Relaxed crystal structures

LaCu4Ag (F-43m), relaxed in r2SCAN:
{"group": "F-43m", "cell": {"a": 7.257}, "sites": [["La", "4a", 0, 0, 0], ["Cu", "16e", 0.6226, 0.6226, 0.6226], ["Ag", "4c", 0.25, 0.25, 0.25]]}

CaCu4Al (Cmmm), relaxed in r2SCAN:
{"group": "Cmmm", "cell": {"a": 5.172, "b": 8.772, "c": 4.065}, "sites": [["Ca", "2a", 0, 0, 0], ["Cu", "4i", 0, 0.3346, 0], ["Cu", "4f", 0.25, 0.25, 0.5], ["Al", "2c", 0.5, 0, 0.5]]}

SrCaCu4 (Imm2), relaxed in r2SCAN:
{"group": "Imm2", "cell": {"a": 4.372, "b": 7.213, "c": 7.386}, "sites": [["Sr", "2a", 0, 0, 0.54], ["Ca", "2b", 0, 0.5, 0.4419], ["Cu", "4d", 0, 0.1817, 0.1483], ["Cu", "4d", 0, 0.3136, 0.8208]]}

SrCaCu4 (Imm2), relaxed in PBEsol:
{"group": "Imm2", "cell": {"a": 4.344, "b": 7.095, "c": 7.324}, "sites": [["Sr", "2a", 0, 0, 0.54], ["Ca", "2b", 0, 0.5, 0.4394], ["Cu", "4d", 0, 0.1814, 0.1469], ["Cu", "4d", 0, 0.3147, 0.8208]]}

BaLaCu4 (P6/mmm), relaxed in r2SCAN:
{"group": "P6/mmm", "cell": {"a": 4.359, "c": 8.233}, "sites": [["La", "1a", 0, 0, 0], ["Ba", "1b", 0, 0, 0.5], ["Cu", "4h", "1/3", "2/3", 0.2171]]}

SrCaCu4 (Immm), relaxed in r2SCAN:
{"group": "Immm", "cell": {"a": 4.176, "b": 7.301, "c": 8.129}, "sites": [["Sr", "2a", 0, 0, 0], ["Ca", "2c", 0.5, 0.5, 0], ["Cu", "8l", 0, 0.334, 0.2441]]}

SrNdCu4 (C2/m), relaxed in r2SCAN:
{"group": "C2/m", "cell": {"a": 10.899, "b": 4.238, "c": 10.801, "beta": 85.77}, "sites": [["Sr", "4i", 0.6325, 0, 0.1288], ["Nd", "4i", 0.8866, 0, 0.3747], ["Cu", "4i", 0.9233, 0, 0.0884], ["Cu", "4i", 0.1843, 0, 0.3495], ["Cu", "4i", 0.3455, 0, 0.1781], ["Cu", "4i", 0.593, 0, 0.4271]]}

SrYCu4 (C2/m), relaxed in r2SCAN:
{"group": "C2/m", "cell": {"a": 10.341, "b": 4.301, "c": 10.396, "beta": 93.44}, "sites": [["Sr", "4i", 0.6469, 0, 0.1002], ["Y", "4i", 0.8533, 0, 0.4029], ["Cu", "4i", 0.947, 0, 0.1424], ["Cu", "4i", 0.1451, 0, 0.3186], ["Cu", "4i", 0.3632, 0, 0.2169], ["Cu", "4i", 0.5557, 0, 0.3959]]}

BaAcCu4 (C2/m), relaxed in r2SCAN:
{"group": "C2/m", "cell": {"a": 11.449, "b": 4.352, "c": 11.416, "beta": 82.58}, "sites": [["Ba", "4i", 0.631, 0, 0.126], ["Ac", "4i", 0.8796, 0, 0.3776], ["Cu", "4i", 0.9229, 0, 0.0897], ["Cu", "4i", 0.1755, 0, 0.3433], ["Cu", "4i", 0.3434, 0, 0.1778], ["Cu", "4i", 0.5876, 0, 0.4215]]}

LaYCu4 (C2/m), relaxed in r2SCAN:
{"group": "C2/m", "cell": {"a": 10.396, "b": 4.256, "c": 10.394, "beta": 90.7}, "sites": [["La", "4i", 0.6237, 0, 0.1411], ["Y", "4i", 0.8964, 0, 0.3676], ["Cu", "4i", 0.9125, 0, 0.0791], ["Cu", "4i", 0.1968, 0, 0.3656], ["Cu", "4i", 0.3339, 0, 0.1702], ["Cu", "4i", 0.6043, 0, 0.4414]]}

LaYCu4 (Immm), relaxed in r2SCAN:
{"group": "Immm", "cell": {"a": 4.226, "b": 7.368, "c": 7.47}, "sites": [["La", "2a", 0, 0, 0], ["Y", "2c", 0.5, 0.5, 0], ["Cu", "8l", 0, 0.3337, 0.2422]]}

CaAcCu4 (Immm), relaxed in r2SCAN:
{"group": "Immm", "cell": {"a": 4.233, "b": 7.346, "c": 8.145}, "sites": [["Ca", "2a", 0, 0, 0], ["Ac", "2c", 0.5, 0.5, 0], ["Cu", "8l", 0, 0.3338, 0.2525]]}

LaAcCu4 (C2/m), relaxed in r2SCAN:
{"group": "C2/m", "cell": {"a": 10.971, "b": 4.321, "c": 10.935, "beta": 86.67}, "sites": [["Ac", "4i", 0.6279, 0, 0.1279], ["La", "4i", 0.8786, 0, 0.3771], ["Cu", "4i", 0.9192, 0, 0.0865], ["Cu", "4i", 0.1729, 0, 0.341], ["Cu", "4i", 0.3383, 0, 0.1734], ["Cu", "4i", 0.5869, 0, 0.4213]]}

CaLaCu4 (P6/mmm), relaxed in r2SCAN:
{"group": "P6/mmm", "cell": {"a": 4.232, "c": 7.772}, "sites": [["La", "1a", 0, 0, 0], ["Ca", "1b", 0, 0, 0.5], ["Cu", "4h", "1/3", "2/3", 0.2559]]}

CaLaCu4 (C2/m), relaxed in r2SCAN:
{"group": "C2/m", "cell": {"a": 10.224, "b": 4.35, "c": 10.3, "beta": 92.1}, "sites": [["La", "4i", 0.6074, 0, 0.1498], ["Ca", "4i", 0.9019, 0, 0.3575], ["Cu", "4i", 0.8906, 0, 0.0588], ["Cu", "4i", 0.2027, 0, 0.3684], ["Cu", "4i", 0.3092, 0, 0.1482], ["Cu", "4i", 0.6135, 0, 0.4505]]}

SrLaCu4 (P6/mmm), relaxed in r2SCAN:
{"group": "P6/mmm", "cell": {"a": 4.286, "c": 8.091}, "sites": [["La", "1a", 0, 0, 0], ["Sr", "1b", 0, 0, 0.5], ["Cu", "4h", "1/3", "2/3", 0.2346]]}
